Relaxed structures: amorphous Zr53La26Ti12Si9 oxide

A learned potential made each cell by melting and quenching, and DFT then relaxed it at 0 K.

A cell of the glass, with its volume free (La10O67Si3Ti4Zr19), relaxed in r2SCAN+rVV10:
103
Lattice="11.162 0 0 0 11.162 0 0 0 11.162" pbc="T T T"
Zr 5.368 2.785 0.012
La 6.542 10.68 0.171
O 10.898 9.848 0.398
O 0.183 6.526 0.508
Zr 2.981 0.355 0.592
O 2.517 5.196 0.736
O 2.342 7.861 0.948
O 7.052 1.979 0.989
Ti 9.772 5.444 0.972
O 0.996 1.387 1.079
O 5.79 6.829 1.229
Si 1.608 6.422 1.294
O 4.63 1.253 1.402
O 9.609 1.3 1.542
O 10.318 3.878 1.508
O 5.213 4.069 1.777
O 8.147 9.555 1.895
O 7.998 4.949 1.974
Zr 8.326 2.862 2.173
Ti 6.08 5.521 2.321
O 9.627 6.845 2.326
La 10.44 9.033 2.412
Ti 0.001 2.033 2.491
O 2.629 10.597 2.458
O 5.567 9.705 2.563
O 1.68 6.342 2.904
Si 7.05 9.301 3.032
La 3.093 4.291 3.136
La 3.28 8.303 3.277
O 1.092 3.214 3.404
O 0.003 0.488 3.63
O 4.651 6.26 3.55
La 5.101 0.728 3.689
O 9.804 2.809 3.777
O 7.124 7.821 3.76
O 7.297 2.304 3.863
Zr 8.693 6.219 3.994
O 6.89 5.147 4.21
O 1.041 8.994 4.23
O 7.478 10.288 4.322
Zr 1.853 11.072 4.319
O 2.94 1.511 4.503
O 4.742 3.334 4.522
O 9.745 8.042 4.752
O 3.733 9.984 4.946
La 9.072 1.043 5.118
Zr 0.184 3.852 5.191
O 9.893 5.207 5.182
Zr 5.663 6.659 5.317
Zr 6.364 3.371 5.452
O 2.19 4.591 5.454
Zr 8.1 8.829 5.708
O 5.91 1.293 5.807
O 7.863 6.759 5.917
Ti 0.162 8.943 5.902
O 3.624 7.299 6.016
O 9.755 10.133 6.061
O 6.033 8.467 6.246
O 1.24 10.529 6.226
O 10.718 2.307 6.257
O 5.599 5.109 6.459
La 3.422 2.631 6.572
O 0.607 7.346 6.656
Zr 4.132 9.371 6.894
Zr 2.233 6.025 7.11
O 0.405 4.664 7.249
O 3.779 0.317 7.416
O 8.014 0.577 7.386
La 9.586 6.091 7.482
O 5.766 2.981 7.57
O 8.533 8.618 7.767
Zr 6.004 0.822 7.856
O 1.721 2.006 7.931
O 3.396 4.514 8.038
O 9.048 3.88 8.125
O 5.769 9.967 8.137
O 11.156 9.45 8.222
Zr 1.732 11.147 8.178
O 2.733 9.176 8.297
Zr 9.374 10.516 8.304
Zr 10.987 2.853 8.362
O 7.388 6.085 8.525
Zr 6.679 8.016 8.52
Zr 5.716 4.893 8.557
O 4.944 6.984 8.55
O 10.829 0.769 8.77
O 2.029 6.376 9.165
Si 8.597 3.748 9.719
O 5.776 1.214 9.82
O 0.737 3.707 9.868
O 6.995 3.695 9.918
Zr 2.602 4.274 10.001
La 1.071 8.452 9.97
O 9.512 2.475 10.134
O 8.801 10.797 10.166
O 1.623 10.99 10.19
O 4.712 4.704 10.311
O 9.144 5.145 10.435
O 6.53 8.521 10.364
O 3.334 2.45 10.706
La 4.392 7.568 10.776
Zr 10.588 0.606 10.962
O 4.114 9.995 11.149

A cell of the glass, with its volume free (La8O64Si3Ti5Zr18), relaxed in r2SCAN+rVV10:
98
Lattice="10.7643 0 0 0 10.7643 0 0 0 10.7643" pbc="T T T"
O 6.927 7.055 0.121
O 9.689 5.859 0.34
O 9.816 2.469 0.482
O 3.382 5.551 0.507
Si 10.246 0.876 0.609
O 4.966 1.752 0.645
Zr 6.393 0.105 0.738
Zr 8.65 4.144 0.666
Zr 3.041 0.947 0.76
Zr 5.565 5.749 0.824
O 2.291 3.146 0.977
La 2.029 7.589 0.989
O 0.954 0.984 1.257
La 8.976 8.079 1.317
O 6.843 4.352 1.494
Si 2.871 4.486 1.61
O 4.547 10.235 1.608
O 9.405 10.692 1.605
O 7.158 1.143 2.284
O 7.086 9.314 2.275
O 4.313 4.406 2.395
O 5.018 6.886 2.488
O 2.069 9.485 2.461
O 1.679 5.01 2.582
O 9.481 4.181 2.708
O 0.432 7.373 2.71
O 3.114 1.483 2.82
La 5.516 2.532 3.21
O 7.84 6.554 3.221
La 0.895 2.629 3.266
Zr 3.683 10.374 3.448
Zr 8.351 10.694 3.514
Zr 6.346 7.935 3.646
O 9.436 8.924 3.624
Ti 8.49 4.99 3.947
Zr 0.642 9.326 3.851
Ti 4.335 5.66 4.036
Ti 0.928 6.274 4.133
O 2.837 6.677 4.186
O 10.373 0.433 4.391
O 7.135 3.841 4.432
O 4.902 9.112 4.514
O 4.668 0.892 4.845
O 7.408 1.125 4.948
O 4.021 4.077 4.898
O 9.877 5.887 4.969
O 7.404 9.282 4.983
O 2.308 10.033 4.996
O 5.495 6.574 5.05
O 1.175 4.647 5.224
O 0.822 7.83 5.232
O 1.823 1.893 5.281
O 9.747 2.944 5.306
Zr 6.079 10.541 6.011
La 3.363 8.04 6.139
Ti 3.065 0.713 6.291
Zr 7.621 2.79 6.264
La 9.15 8.152 6.332
Zr 10.729 1.259 6.366
Ti 10.33 4.424 6.361
Zr 2.733 3.863 6.483
O 8.408 4.748 6.648
O 4.289 10.187 6.943
O 3.773 2.174 7.034
O 3.079 5.882 6.98
O 0.814 3.016 7.219
O 6.129 3.779 7.268
O 9.901 10.266 7.322
O 1.571 0.29 7.435
O 6.626 1.214 7.405
O 9.099 1.948 7.556
O 7.264 9.495 7.612
O 0.167 7.994 7.865
O 10.588 5.07 8.053
O 5.513 6.945 8.089
Zr 6.993 5.309 8.211
O 8.315 7.068 8.422
O 2.794 8.542 8.419
Zr 8.203 0.375 8.62
O 3.038 4.032 8.627
Zr 0.764 9.645 8.782
Zr 3.549 5.975 8.958
La 5.048 2.441 9.07
Zr 6.639 8.277 9.202
Zr 10.415 6.602 9.297
La 1.109 3.137 9.539
O 7.997 4.291 9.562
O 5.15 9.892 9.594
O 2.789 1.589 9.672
O 5.328 4.935 9.679
O 1.589 6.21 9.716
Si 3.736 9.09 9.652
O 10.284 0.373 9.799
O 7.184 1.347 10.035
O 7.791 9.617 10.279
O 4.18 7.668 10.353
O 0.072 8.397 10.46
O 2.519 9.816 10.478

A cell of the glass, with its volume free (La10O67Si3Ti4Zr19), relaxed in r2SCAN+rVV10:
103
Lattice="11.0712 0 0 0 11.0712 0 0 0 11.0712" pbc="T T T"
O 4.411 4.319 0.126
O 3.068 7.022 0.231
Zr 6.748 1.956 0.43
O 5.123 8.943 0.398
Zr 3.802 10.642 0.399
O 2.301 1.079 0.618
Zr 2.504 5.06 0.635
O 7.97 9.893 0.831
O 5.011 1.123 0.93
Ti 0.413 1.641 0.892
Zr 7.226 8.015 0.879
O 10.777 8.483 0.907
O 10.377 0.26 1.063
O 10.572 3.241 1.071
O 0.52 5.825 1.112
O 2.349 9.288 1.172
Zr 5.937 5.127 1.448
O 7.902 5.961 1.351
O 7.975 1.369 1.832
Zr 3.96 7.999 1.932
O 6.012 3.189 2.031
O 2.029 3.918 2.256
O 4.047 5.789 2.372
O 5.951 7.505 2.406
O 4.222 10.13 2.512
Zr 0.001 4.504 2.629
Zr 8.742 10.64 2.563
La 3.843 2.371 2.693
Ti 10.586 8.038 2.655
O 8.591 8.117 2.653
O 0.893 1.526 2.81
O 9.029 4.278 3.185
La 1.752 10.331 3.28
Zr 8.234 6.149 3.427
O 1.247 7.987 3.386
O 10.346 6.33 3.494
O 10.406 9.751 3.457
O 6.403 5.186 3.557
La 7.557 2.606 3.871
O 9.63 1.177 4.02
O 3.801 8.032 4.012
O 7.463 10.586 4.095
Si 0.054 1.794 4.194
O 3.279 0.776 4.294
Zr 4.673 6.227 4.375
O 0.147 3.383 4.495
O 5.37 2.438 4.728
La 5.181 9.979 4.678
O 0.747 0.843 5.327
O 2.927 5.967 5.406
Zr 1.711 7.624 5.379
O 6.061 7.419 5.475
O 8.24 5.843 5.561
O 2.469 9.601 5.611
Ti 2.62 0.972 6.026
O 5.287 5.061 6.011
La 9.507 10.517 5.956
O 8.39 2.676 6.134
O 10.942 8.676 6.084
O 3.046 2.664 6.406
La 9.994 4.475 6.434
O 0.499 6.158 6.431
Ti 6.749 6.094 6.536
Zr 5.064 3.104 6.578
O 4.296 0.075 6.679
O 7.49 0.03 7.128
O 2.043 7.817 7.496
Zr 2.854 9.673 7.7
O 1.939 0.402 7.752
O 0.64 3.099 7.795
O 6.784 4.184 7.801
La 2.306 5.282 7.85
O 5.849 1.811 7.897
Zr 10.84 7.627 7.858
O 8.935 8.727 7.947
O 4.811 9.014 7.852
O 9.837 0.964 7.986
Zr 7.862 2.114 7.953
O 9.566 6.042 8.222
O 6.836 6.854 8.265
Zr 5.871 10.825 8.281
O 4.154 3.744 8.457
Si 10.676 2.215 8.655
O 4.2 6.26 8.796
Si 7.853 7.972 8.89
O 9.411 3.246 8.955
La 2.723 2.063 9.316
O 0.258 9.188 9.281
Zr 5.603 4.822 9.414
O 6.784 9.116 9.441
O 0.735 6.577 9.514
O 4.345 0.237 9.584
Zr 4.754 7.946 9.64
O 7.451 0.942 9.797
O 2.982 9.117 9.77
O 0.259 1.568 9.998
O 1.848 4.095 10.134
La 9.482 10.439 10.101
O 8.58 7.542 10.292
La 9.807 5.299 10.418
O 6.96 3.877 10.709
Zr 1.293 8.15 10.728
O 5.935 6.547 10.801

A cell of the glass, with its volume free (La8O64Si4Ti4Zr18), relaxed in r2SCAN+rVV10:
98
Lattice="10.9869 0 0 0 10.9869 0 0 0 10.9869" pbc="T T T"
Zr 7.926 4.901 0.141
Zr 5.843 2.464 0.169
O 6.827 6.712 0.218
O 0.717 8.795 0.22
O 9.951 5.563 0.369
O 3.834 3.343 0.462
Zr 0.524 6.781 0.496
O 10.125 0.273 0.661
O 4.527 0.618 0.849
O 7.089 0.936 0.845
O 1.383 2.215 0.848
O 6.124 9.067 0.894
O 8.681 3.208 1.161
O 8.839 8.809 1.208
O 6.019 4.254 1.294
Zr 3.997 5.238 1.439
O 1.911 5.666 1.515
La 10.882 3.795 1.938
Zr 10.649 9.529 1.937
Zr 7.328 7.742 1.987
Zr 5.556 10.524 2.309
Zr 8.406 1.447 2.406
O 7.854 5.647 2.418
O 0.241 7.593 2.419
O 5.155 6.682 2.612
O 3.953 9.27 2.993
O 1.093 10.561 3.015
O 10.129 2.19 3.213
O 4.189 4.269 3.174
O 9.479 10.648 3.202
O 7.038 0.197 3.418
O 7.097 2.66 3.426
Zr 6.215 4.428 3.518
O 6.233 8.702 3.482
Zr 1.167 6.269 3.723
Si 4.642 7.886 3.726
O 4.539 0.864 3.787
O 10.158 5.386 3.755
Si 8.679 5.972 3.847
O 8.646 7.591 3.769
O 1.498 4.329 3.863
O 3.013 7.161 3.974
Zr 2.844 10.752 4.024
Zr 10.743 0.8 4.549
O 1.795 1.258 4.918
O 7.637 5.293 4.901
Zr 6.284 1.488 5.132
La 8.321 9.532 5.119
La 3.124 3.416 5.186
O 8.624 1.104 5.265
O 5.55 3.586 5.276
O 4.811 7.839 5.395
O 0.879 7.046 5.523
O 2.938 9.728 5.726
O 10.613 10.135 5.679
O 6.466 10.617 5.949
Zr 2.775 7.565 6.137
O 10.772 1.824 6.547
O 4.451 1.476 6.6
O 3.146 5.621 6.599
O 7.051 2.221 6.934
O 8.324 7.492 6.886
Ti 8.843 1.681 7.05
La 1.349 0.03 7.156
La 5.098 9.518 7.202
La 6.915 4.39 7.398
O 2.151 2.536 7.467
La 10.615 7.066 7.495
O 9.238 3.517 7.616
O 1.33 8.594 7.565
O 0.88 5.157 7.734
Zr 0.263 3.307 8.006
Ti 3.905 2.2 8.139
O 8.795 0.329 8.196
O 4.387 3.959 8.294
O 3.565 7.589 8.298
Si 7.89 7.331 8.466
O 3.32 10.428 8.539
Zr 2.913 5.52 8.63
O 6.284 7.578 8.552
O 8.211 5.806 8.977
O 8.892 8.332 9.249
O 5.186 1.521 9.438
O 0.808 10.558 9.432
Zr 2.033 8.823 9.506
O 5.776 9.941 9.512
O 10.737 2.156 9.608
O 1.395 6.831 9.649
O 2.702 1.492 9.851
O 6.957 3.584 9.912
O 1.862 4.027 9.861
Ti 4.294 10.879 10.122
La 8.221 10.323 10.21
Zr 5.289 7.854 10.338
O 4.108 6.156 10.528
Ti 0.489 0.926 10.59
Si 2.465 2.821 10.765
O 3.623 9.121 10.768

A cell of the glass, with its volume free (La10O67Si3Ti4Zr19), relaxed in r2SCAN+rVV10:
103
Lattice="11.1755 0 0 0 11.1755 0 0 0 11.1755" pbc="T T T"
O 10.185 3.341 0.111
La 1.915 8.803 0.13
Ti 5.544 2.301 0.231
O 4.386 9.171 0.205
La 8.569 5.056 0.335
Ti 5.641 7.727 0.471
Zr 3.148 5.154 0.566
O 2.656 11.045 0.597
O 1.595 3.836 0.936
O 10.341 0.367 1.378
O 4.569 3.684 1.447
O 6.815 6.495 1.42
Ti 9.666 9.851 1.384
O 0.125 8.931 1.521
O 4.856 1.164 1.692
O 9.069 7.888 1.664
La 1.427 1.345 1.951
O 7.524 3.829 2
Zr 4.446 10.322 2.023
O 4.194 6.171 2.139
O 1.582 6.48 2.06
O 5.917 8.798 2.194
O 9.916 5.44 2.339
Zr 5.904 4.838 2.529
Zr 10.829 7.136 2.567
O 3.056 8.891 2.765
Zr 7.527 7.782 3.038
O 8.429 9.998 2.958
O 11.132 2.666 3.448
O 2.75 2.827 3.45
O 3.341 0.098 3.517
Zr 2.945 6.981 3.519
O 6.138 0.158 3.607
O 8.66 1.392 3.573
Zr 4.584 1.987 3.619
O 0.642 11.029 3.662
Si 7.755 0.08 3.771
O 7.106 5.964 3.946
O 5.757 3.514 4.049
La 8.691 3.876 4.145
O 1.11 7.989 4.313
O 9.683 7.496 4.407
Zr 2.063 9.895 4.495
Zr 1.347 3.604 4.625
Zr 10.554 1.073 4.667
O 1.823 5.656 4.805
O 7.085 8.495 4.957
O 4.181 6.479 5.171
O 10.648 4.69 5.287
O 7.951 10.903 5.402
O 4.563 1.445 5.626
Zr 0.091 6.59 5.646
O 3.708 9.235 5.577
O 0.883 2.015 5.77
Zr 8.928 8.873 5.928
O 9.44 2.138 6.037
La 5.646 10.484 5.963
O 10.298 10.664 6.036
O 2.952 3.732 6.314
La 6.432 6.371 6.264
O 7.602 4.231 6.371
O 1.568 10.118 6.527
Zr 3.066 5.737 6.693
O 10.748 8.084 6.886
O 8.187 7.504 7.148
Zr 8.723 0.707 7.266
O 0.877 5.499 7.294
Zr 4.029 2.253 7.353
Zr 3.219 9.271 7.585
La 0.021 3.074 7.665
O 6.833 0.387 7.787
O 4.676 5.635 7.828
O 2.399 7.44 7.793
Si 7.336 3.747 7.904
O 5.184 9.016 7.886
O 8.999 9.844 7.916
Zr 0.06 9.971 7.903
O 3.97 0.182 8.031
O 5.756 3.173 8.049
O 2.204 2.118 8.306
O 10.471 0.723 8.508
O 8.46 2.663 8.458
O 7.208 5.164 8.763
Zr 0.691 6.446 9.132
O 1.918 10.155 9.156
La 8.78 7.999 9.365
O 0.081 8.453 9.439
Ti 5.284 4.886 9.51
O 0.793 4.299 9.588
La 5.887 10.591 9.612
Zr 2.576 0.806 9.767
O 10.02 6.126 9.872
O 3.747 4.096 10.049
O 4.461 1.434 10.2
O 6.734 8.383 10.457
O 2.076 6.539 10.572
La 9.242 1.245 10.697
O 0.956 1.818 10.672
O 6.376 3.823 10.717
O 4.865 6.275 10.721
Si 0.588 3.419 10.914
O 8.983 10.029 10.917
O 6.931 1.117 11.094

A cell of the glass, with its volume free (La8O64Si3Ti4Zr19), relaxed in r2SCAN+rVV10:
98
Lattice="10.949 0 0 0 10.949 0 0 0 10.949" pbc="T T T"
O 5.629 6.689 0.065
O 8.972 6.845 0.152
O 6.401 4.366 0.516
O 8.129 1.524 0.639
O 3.623 4.505 0.648
O 0.869 6.087 0.618
La 5.376 10.634 0.749
Zr 7.21 7.656 0.776
O 5.198 1.95 0.906
O 9.853 9.4 1.089
Si 0.403 10.055 1.124
O 2.373 1.719 1.305
La 10.717 2.715 1.345
O 3.347 6.898 1.325
Zr 6.892 2.859 1.725
Ti 2.123 5.481 1.806
Zr 5.033 5.498 1.869
O 1.348 8.964 1.863
O 6.98 9.254 2.024
O 0.196 0.431 2.099
La 10.388 7.23 2.233
O 1.264 3.973 2.406
O 8.745 3.396 2.568
O 7.865 6.504 2.59
O 5.444 7.328 2.73
La 8.661 10.796 2.651
O 3.971 10.641 2.868
O 6.58 1.164 3.064
Zr 2.368 1.01 3.239
O 6.286 4.256 3.195
O 1.503 6.553 3.233
La 3.228 8.311 3.218
O 3.682 5.016 3.334
O 8.957 8.682 3.725
Zr 8.303 4.973 3.894
O 10.173 5.385 3.922
Zr 6.827 8.035 4.01
O 3.891 1.937 4.123
Ti 5.364 0.577 4.284
O 0.969 2.135 4.351
O 5.928 9.795 4.525
La 1.248 4.655 4.726
O 1.703 10.5 4.832
O 9.362 10.853 4.84
La 4.912 3.941 5.13
O 8.256 6.867 5.242
O 5.723 6.966 5.485
O 3.07 8.019 5.514
Zr 10.784 1.049 5.605
O 9.318 2.53 5.655
Zr 9.391 8.885 5.673
O 5.794 1.492 5.885
O 7.569 4.412 5.902
O 3.162 5.314 6.247
O 0.269 7.576 6.284
Zr 1.765 9.248 6.454
O 7.716 9.033 6.641
O 10.76 10.084 6.714
Si 8.472 3.327 6.769
Zr 7.211 6.489 6.974
Zr 4.186 6.999 6.961
O 3.834 2.817 7.059
O 1.279 3.877 7.082
O 5.528 5.269 7.362
O 10.908 1.515 7.587
O 5.049 10.467 7.719
O 9.503 4.128 7.752
Ti 2.931 4.191 7.821
Zr 5.364 1.695 7.925
O 7.544 2.454 7.854
O 9.175 7.143 7.904
Si 10.805 7.279 7.853
O 1.989 10.741 7.913
O 3.079 8.456 8.004
O 5.922 7.74 8.084
Zr 6.865 9.61 8.425
Zr 0.217 3.19 8.693
O 0.341 5.988 8.716
O 0.413 8.545 8.698
O 3.555 5.846 8.839
Ti 3.557 10.258 8.831
O 8.875 10.597 8.808
Zr 0.044 10.691 8.823
O 7.459 5.493 8.942
O 4.982 3.313 9.308
O 6.538 0.61 9.411
O 3.874 1.019 9.479
O 2.077 3.37 9.47
Zr 5.532 5.219 9.542
Zr 8.377 1.439 9.595
Zr 9.331 5.641 9.592
O 10.461 1.481 9.969
La 2.295 7.505 10.237
O 9.953 3.905 10.329
O 6.945 9.067 10.321
O 3.841 9.413 10.408
O 1.01 10.279 10.585
Zr 3.531 2.606 10.879
